Relaxed structures from a DFT study of an adlayer of atomic O on Ir(111)

They can include metastable forms and reference structures, such as a clean host or a free molecule. Learned potentials proposed many of the starting structures, and made any amorphous part.

A slab (Ir96O16), relaxed in rev-vdW-DF2 with the first 64 atoms held:
112
Lattice="10.9144 0 0 -5.4572 9.4522 0 0 0 27.5" pbc="T T F"
Ir 1.364 0.788 6
Ir 4.093 0.788 6
Ir 6.822 0.788 6
Ir 9.55 0.788 6
Ir 0 3.151 6
Ir 2.729 3.151 6
Ir 5.457 3.151 6
Ir 8.186 3.151 6
Ir -1.364 5.514 6
Ir 1.364 5.514 6
Ir 4.093 5.514 6
Ir 6.822 5.514 6
Ir -2.729 7.877 6
Ir 0 7.877 6
Ir 2.729 7.877 6
Ir 5.457 7.877 6
Ir 0 0 8.228
Ir 2.729 0 8.228
Ir 5.457 0 8.228
Ir 8.186 0 8.228
Ir -1.364 2.363 8.228
Ir 1.364 2.363 8.228
Ir 4.093 2.363 8.228
Ir 6.822 2.363 8.228
Ir -2.729 4.726 8.228
Ir 0 4.726 8.228
Ir 2.729 4.726 8.228
Ir 5.457 4.726 8.228
Ir -4.093 7.089 8.228
Ir -1.364 7.089 8.228
Ir 1.364 7.089 8.228
Ir 4.093 7.089 8.228
Ir 0 1.575 10.456
Ir 2.729 1.575 10.456
Ir 5.457 1.575 10.456
Ir 8.186 1.575 10.456
Ir -1.364 3.938 10.456
Ir 1.364 3.938 10.456
Ir 4.093 3.938 10.456
Ir 6.822 3.938 10.456
Ir -2.729 6.301 10.456
Ir 0 6.301 10.456
Ir 2.729 6.301 10.456
Ir 5.457 6.301 10.456
Ir -4.093 8.665 10.456
Ir -1.364 8.665 10.456
Ir 1.364 8.665 10.456
Ir 4.093 8.665 10.456
Ir 1.364 0.788 12.684
Ir 4.093 0.788 12.684
Ir 6.822 0.788 12.684
Ir 9.55 0.788 12.684
Ir 0 3.151 12.684
Ir 2.729 3.151 12.684
Ir 5.457 3.151 12.684
Ir 8.186 3.151 12.684
Ir -1.364 5.514 12.684
Ir 1.364 5.514 12.684
Ir 4.093 5.514 12.684
Ir 6.822 5.514 12.684
Ir -2.729 7.877 12.684
Ir 0 7.877 12.684
Ir 2.729 7.877 12.684
Ir 5.457 7.877 12.684
Ir 0.001 0.002 14.92
Ir 2.729 0.002 14.919
Ir 5.458 0.001 14.919
Ir 8.187 0.002 14.919
Ir -1.364 2.364 14.92
Ir 1.365 2.365 14.919
Ir 4.094 2.365 14.919
Ir 6.822 2.365 14.92
Ir -2.728 4.728 14.919
Ir 0.001 4.727 14.92
Ir 2.729 4.728 14.919
Ir 5.458 4.727 14.92
Ir -4.092 7.091 14.919
Ir -1.364 7.091 14.92
Ir 1.365 7.091 14.92
Ir 4.094 7.09 14.919
Ir 0.006 1.575 17.174
Ir 2.735 1.575 17.174
Ir 5.464 1.574 17.174
Ir 8.192 1.575 17.174
Ir -1.358 3.937 17.174
Ir 1.371 3.937 17.174
Ir 4.099 3.937 17.174
Ir 6.828 3.938 17.174
Ir -2.722 6.301 17.174
Ir 0.006 6.3 17.174
Ir 2.735 6.301 17.174
Ir 5.464 6.3 17.175
Ir -4.087 8.663 17.174
Ir -1.358 8.664 17.174
Ir 1.371 8.664 17.174
Ir 4.099 8.663 17.174
O 1.368 0.789 18.436
O 4.096 0.788 18.437
O 6.825 0.788 18.437
O 9.553 0.788 18.436
O 0.003 3.152 18.437
O 2.732 3.151 18.437
O 5.46 3.151 18.436
O 8.189 3.152 18.436
O -1.361 5.514 18.436
O 1.368 5.514 18.436
O 4.096 5.515 18.436
O 6.825 5.514 18.437
O -2.725 7.878 18.437
O 0.003 7.878 18.436
O 2.732 7.878 18.437
O 5.46 7.877 18.437

A slab (Ir96O16), relaxed in rev-vdW-DF2 with the first 64 atoms held:
112
Lattice="10.9144 0 0 -5.4572 9.4522 0 0 0 27.5" pbc="T T F"
Ir 1.364 0.788 6
Ir 4.093 0.788 6
Ir 6.822 0.788 6
Ir 9.55 0.788 6
Ir 0 3.151 6
Ir 2.729 3.151 6
Ir 5.457 3.151 6
Ir 8.186 3.151 6
Ir -1.364 5.514 6
Ir 1.364 5.514 6
Ir 4.093 5.514 6
Ir 6.822 5.514 6
Ir -2.729 7.877 6
Ir 0 7.877 6
Ir 2.729 7.877 6
Ir 5.457 7.877 6
Ir 0 0 8.228
Ir 2.729 0 8.228
Ir 5.457 0 8.228
Ir 8.186 0 8.228
Ir -1.364 2.363 8.228
Ir 1.364 2.363 8.228
Ir 4.093 2.363 8.228
Ir 6.822 2.363 8.228
Ir -2.729 4.726 8.228
Ir 0 4.726 8.228
Ir 2.729 4.726 8.228
Ir 5.457 4.726 8.228
Ir -4.093 7.089 8.228
Ir -1.364 7.089 8.228
Ir 1.364 7.089 8.228
Ir 4.093 7.089 8.228
Ir 0 1.575 10.456
Ir 2.729 1.575 10.456
Ir 5.457 1.575 10.456
Ir 8.186 1.575 10.456
Ir -1.364 3.938 10.456
Ir 1.364 3.938 10.456
Ir 4.093 3.938 10.456
Ir 6.822 3.938 10.456
Ir -2.729 6.301 10.456
Ir 0 6.301 10.456
Ir 2.729 6.301 10.456
Ir 5.457 6.301 10.456
Ir -4.093 8.665 10.456
Ir -1.364 8.665 10.456
Ir 1.364 8.665 10.456
Ir 4.093 8.665 10.456
Ir 1.364 0.788 12.684
Ir 4.093 0.788 12.684
Ir 6.822 0.788 12.684
Ir 9.55 0.788 12.684
Ir 0 3.151 12.684
Ir 2.729 3.151 12.684
Ir 5.457 3.151 12.684
Ir 8.186 3.151 12.684
Ir -1.364 5.514 12.684
Ir 1.364 5.514 12.684
Ir 4.093 5.514 12.684
Ir 6.822 5.514 12.684
Ir -2.729 7.877 12.684
Ir 0 7.877 12.684
Ir 2.729 7.877 12.684
Ir 5.457 7.877 12.684
Ir 0 0 14.918
Ir 2.729 0 14.918
Ir 5.457 0 14.918
Ir 8.186 0 14.918
Ir -1.364 2.363 14.918
Ir 1.364 2.363 14.918
Ir 4.093 2.363 14.918
Ir 6.822 2.363 14.918
Ir -2.729 4.726 14.918
Ir 0 4.726 14.918
Ir 2.729 4.726 14.918
Ir 5.457 4.726 14.918
Ir -4.093 7.089 14.918
Ir -1.364 7.089 14.918
Ir 1.364 7.089 14.918
Ir 4.093 7.089 14.918
Ir 0.005 1.572 17.174
Ir 2.734 1.572 17.174
Ir 5.463 1.572 17.174
Ir 8.191 1.572 17.174
Ir -1.359 3.935 17.174
Ir 1.37 3.935 17.174
Ir 4.098 3.935 17.174
Ir 6.827 3.935 17.174
Ir -2.724 6.298 17.174
Ir 0.005 6.298 17.174
Ir 2.734 6.298 17.174
Ir 5.463 6.298 17.174
Ir -4.088 8.662 17.174
Ir -1.359 8.661 17.174
Ir 1.37 8.661 17.174
Ir 4.098 8.661 17.174
O 1.366 0.787 18.436
O 4.095 0.786 18.436
O 6.824 0.786 18.436
O 9.552 0.786 18.436
O 0.002 3.149 18.436
O 2.731 3.149 18.436
O 5.459 3.149 18.436
O 8.188 3.149 18.437
O -1.363 5.512 18.436
O 1.366 5.512 18.437
O 4.095 5.512 18.436
O 6.823 5.512 18.436
O -2.727 7.876 18.437
O 0.002 7.875 18.436
O 2.731 7.875 18.436
O 5.459 7.876 18.436

A slab (Ir96O16), relaxed in rev-vdW-DF2 with the first 64 atoms held:
112
Lattice="10.9144 0 0 -5.4572 9.4522 0 0 0 27.5" pbc="T T F"
Ir 1.364 0.788 6
Ir 4.093 0.788 6
Ir 6.822 0.788 6
Ir 9.55 0.788 6
Ir 0 3.151 6
Ir 2.729 3.151 6
Ir 5.457 3.151 6
Ir 8.186 3.151 6
Ir -1.364 5.514 6
Ir 1.364 5.514 6
Ir 4.093 5.514 6
Ir 6.822 5.514 6
Ir -2.729 7.877 6
Ir 0 7.877 6
Ir 2.729 7.877 6
Ir 5.457 7.877 6
Ir 0 0 8.228
Ir 2.729 0 8.228
Ir 5.457 0 8.228
Ir 8.186 0 8.228
Ir -1.364 2.363 8.228
Ir 1.364 2.363 8.228
Ir 4.093 2.363 8.228
Ir 6.822 2.363 8.228
Ir -2.729 4.726 8.228
Ir 0 4.726 8.228
Ir 2.729 4.726 8.228
Ir 5.457 4.726 8.228
Ir -4.093 7.089 8.228
Ir -1.364 7.089 8.228
Ir 1.364 7.089 8.228
Ir 4.093 7.089 8.228
Ir 0 1.575 10.456
Ir 2.729 1.575 10.456
Ir 5.457 1.575 10.456
Ir 8.186 1.575 10.456
Ir -1.364 3.938 10.456
Ir 1.364 3.938 10.456
Ir 4.093 3.938 10.456
Ir 6.822 3.938 10.456
Ir -2.729 6.301 10.456
Ir 0 6.301 10.456
Ir 2.729 6.301 10.456
Ir 5.457 6.301 10.456
Ir -4.093 8.665 10.456
Ir -1.364 8.665 10.456
Ir 1.364 8.665 10.456
Ir 4.093 8.665 10.456
Ir 1.364 0.788 12.684
Ir 4.093 0.788 12.684
Ir 6.822 0.788 12.684
Ir 9.55 0.788 12.684
Ir 0 3.151 12.684
Ir 2.729 3.151 12.684
Ir 5.457 3.151 12.684
Ir 8.186 3.151 12.684
Ir -1.364 5.514 12.684
Ir 1.364 5.514 12.684
Ir 4.093 5.514 12.684
Ir 6.822 5.514 12.684
Ir -2.729 7.877 12.684
Ir 0 7.877 12.684
Ir 2.729 7.877 12.684
Ir 5.457 7.877 12.684
Ir 0.018 0.011 14.89
Ir 2.769 0.02 14.873
Ir -1.359 2.361 14.899
Ir 1.381 2.376 14.922
Ir 6.818 2.36 14.913
Ir -2.725 4.732 14.902
Ir 0.013 4.733 14.926
Ir 5.456 4.745 14.948
Ir 2.733 4.756 14.935
Ir -4.077 7.097 14.887
Ir -1.344 7.098 14.919
Ir 1.387 7.079 14.933
Ir 4.081 7.082 14.882
Ir 4.1 2.404 14.962
Ir 0.04 9.437 14.964
Ir 2.744 9.44 14.954
Ir -4.099 8.654 17.049
Ir 1.419 4.013 17.131
Ir 0.091 6.299 17.135
Ir 5.4 6.395 17.074
Ir 4.148 8.564 17.074
Ir 2.723 1.545 17.16
Ir 5.41 1.548 17.184
Ir 0.009 1.555 17.175
Ir 8.187 1.562 17.178
Ir -1.391 3.93 17.158
Ir 6.805 3.945 17.183
Ir -2.737 6.315 17.187
Ir -1.388 8.663 17.159
Ir 4.006 4.126 17.311
Ir 1.483 8.486 17.312
O 1.323 0.708 18.417
O 9.548 0.702 18.372
O 6.82 0.768 18.379
O 2.656 3.093 18.409
O 8.175 3.146 18.448
O 0.002 3.165 18.376
O 5.44 3.153 18.388
O -1.349 5.509 18.39
O 6.745 5.556 18.375
O -0.081 7.834 18.413
O -2.817 7.881 18.423
O 4.072 0.77 18.455
O 1.405 5.532 18.464
Ir 3.112 6.52 18.51
O 4.824 7.509 18.698
O 3.95 5.016 19.175
O 2.23 8 19.173

A slab (Ir96O18), relaxed in rev-vdW-DF2 with the first 64 atoms held:
114
Lattice="10.9144 0 0 -5.4572 9.4522 0 0 0 27.5" pbc="T T F"
Ir 1.364 0.788 6
Ir 4.093 0.788 6
Ir 6.822 0.788 6
Ir 9.55 0.788 6
Ir 0 3.151 6
Ir 2.729 3.151 6
Ir 5.457 3.151 6
Ir 8.186 3.151 6
Ir -1.364 5.514 6
Ir 1.364 5.514 6
Ir 4.093 5.514 6
Ir 6.822 5.514 6
Ir -2.729 7.877 6
Ir 0 7.877 6
Ir 2.729 7.877 6
Ir 5.457 7.877 6
Ir 0 0 8.228
Ir 2.729 0 8.228
Ir 5.457 0 8.228
Ir 8.186 0 8.228
Ir -1.364 2.363 8.228
Ir 1.364 2.363 8.228
Ir 4.093 2.363 8.228
Ir 6.822 2.363 8.228
Ir -2.729 4.726 8.228
Ir 0 4.726 8.228
Ir 2.729 4.726 8.228
Ir 5.457 4.726 8.228
Ir -4.093 7.089 8.228
Ir -1.364 7.089 8.228
Ir 1.364 7.089 8.228
Ir 4.093 7.089 8.228
Ir 0 1.575 10.456
Ir 2.729 1.575 10.456
Ir 5.457 1.575 10.456
Ir 8.186 1.575 10.456
Ir -1.364 3.938 10.456
Ir 1.364 3.938 10.456
Ir 4.093 3.938 10.456
Ir 6.822 3.938 10.456
Ir -2.729 6.301 10.456
Ir 0 6.301 10.456
Ir 2.729 6.301 10.456
Ir 5.457 6.301 10.456
Ir -4.093 8.665 10.456
Ir -1.364 8.665 10.456
Ir 1.364 8.665 10.456
Ir 4.093 8.665 10.456
Ir 1.364 0.788 12.684
Ir 4.093 0.788 12.684
Ir 6.822 0.788 12.684
Ir 9.55 0.788 12.684
Ir 0 3.151 12.684
Ir 2.729 3.151 12.684
Ir 5.457 3.151 12.684
Ir 8.186 3.151 12.684
Ir -1.364 5.514 12.684
Ir 1.364 5.514 12.684
Ir 4.093 5.514 12.684
Ir 6.822 5.514 12.684
Ir -2.729 7.877 12.684
Ir 0 7.877 12.684
Ir 2.729 7.877 12.684
Ir 5.457 7.877 12.684
Ir 2.73 0.006 14.904
Ir 5.467 0.001 14.939
Ir 8.189 0.015 14.911
Ir 10.909 0.001 14.935
Ir 9.534 2.349 14.908
Ir 1.355 2.358 14.925
Ir 4.101 2.358 14.927
Ir 6.836 2.354 14.906
Ir 0.003 4.719 14.918
Ir 2.731 4.717 14.932
Ir 5.457 4.718 14.914
Ir 8.188 4.718 14.932
Ir -1.358 7.084 14.902
Ir 1.37 7.086 14.922
Ir 4.092 7.088 14.918
Ir 6.816 7.084 14.904
Ir 5.619 1.598 17.149
Ir -1.405 3.823 17.116
Ir 6.875 3.828 17.118
Ir 1.46 8.773 17.14
Ir 4.002 8.773 17.142
Ir -0.151 1.599 17.15
Ir 2.735 1.578 17.195
Ir 1.346 3.906 17.175
Ir 4.126 3.909 17.179
Ir -2.732 6.302 17.167
Ir 0.015 6.289 17.188
Ir 2.741 6.317 17.174
Ir 5.455 6.282 17.197
Ir -4.092 8.659 17.17
Ir -1.365 8.658 17.165
O 1.314 0.799 18.374
O 4.151 0.796 18.374
O -0.037 3.137 18.437
O 2.732 3.146 18.435
O 5.505 3.135 18.437
O 8.191 3.067 18.442
O -1.378 5.466 18.379
O 1.372 5.502 18.425
O 4.096 5.5 18.436
O 6.842 5.462 18.393
O -2.727 7.874 18.447
O 0.038 7.905 18.37
O 2.73 7.89 18.426
O 5.418 7.904 18.37
O 6.819 0.777 18.527
O 9.56 0.778 18.526
Ir 8.192 1.687 19.828
O 8.187 0.125 20.609
O 8.196 2.868 21.063
